Relaxed structures: Cmcm LaRh(010) on Fm-3m Co2FeAl(100)

1 cell of LaRh(010) on 1 of Co2FeAl(100), with [001] along [011]; the film is strained by +0.6% and −2.6% in the plane and +1.8% along its normal. The learned potential PET-MAD placed the film on the substrate, for up to three pairs of terminations. DFT then relaxed up to 6 Å on each side of the interface, with the rest of the substrate held and the rest of the film rigid, and the same atoms of each slab alone.

The interface (5 Al, 10 Co, 5 Fe, 4 La and 4 Rh atoms), relaxed in r2SCAN+rVV10:
28
Lattice="3.9907 0 0 0 3.9907 0 0 0 38.4" pbc="T T F"
Co 1.995 0 7.233
Co 0 1.995 7.233
Fe 0 0 8.644
Al 1.995 1.995 8.644
Co 1.995 0 10.055
Co 0 1.995 10.055
Al 0 0 11.466
Fe 1.995 1.995 11.466
Co 1.995 0 12.877
Co 0 1.995 12.877
Fe 0 0 14.288
Al 1.995 1.995 14.288
Co 1.993 0 15.715
Co 3.99 1.995 15.71
Fe 1.994 1.995 17.117
Al 3.988 3.99 17.11
Co 1.992 0 18.576
Co 3.989 1.995 18.567
Fe 3.99 0 19.923
Al 1.996 1.995 19.985
Rh 1.999 3.99 21.564
La 0.003 1.994 22.587
Rh 2.637 3.985 24.411
La 1.247 1.988 25.564
La 3.23 3.981 28.176
Rh 1.235 1.989 28.718
Rh 3.225 1.963 30.767
La 1.238 3.965 31.35

The strained slab of Cmcm LaRh(010) alone (4 La and 4 Rh atoms), relaxed in r2SCAN+rVV10:
8
Lattice="3.9907 0 0 0 3.9907 0 0 0 22.4" pbc="T T F"
La 3.182 1.995 6.636
Rh 1.169 3.98 7.253
Rh 3.167 3.987 9.267
La 1.177 1.991 9.847
La 3.172 3.984 12.457
Rh 1.177 1.992 12.999
Rh 3.167 1.966 15.048
La 1.18 3.968 15.631

The interface (5 Al, 10 Co, 5 Fe, 4 La and 4 Rh atoms), relaxed in r2SCAN+rVV10:
28
Lattice="3.9907 0 0 0 3.9907 0 0 0 38.4" pbc="T T F"
Al 0 0 7.484
Fe 1.995 1.995 7.484
Co 1.995 0 8.895
Co 0 1.995 8.895
Fe 0 0 10.306
Al 1.995 1.995 10.306
Co 1.995 0 11.717
Co 0 1.995 11.717
Al 0 0 13.128
Fe 1.995 1.995 13.128
Co 1.995 0 14.539
Co 0 1.995 14.539
Fe 0 0 15.963
Al 1.995 1.995 15.953
Co 1.995 0 17.366
Co 0 1.995 17.367
Fe 1.995 1.995 18.817
Al 0 3.99 18.773
Co 0 1.995 20.167
Co 1.995 3.99 20.168
Rh 1.996 1.994 22.014
La 0.001 3.99 22.241
Rh 3.982 1.994 24.621
La 1.992 0 25.256
La 3.987 1.992 27.854
Rh 1.991 0 28.396
Rh 3.981 3.965 30.445
La 1.994 1.976 31.028
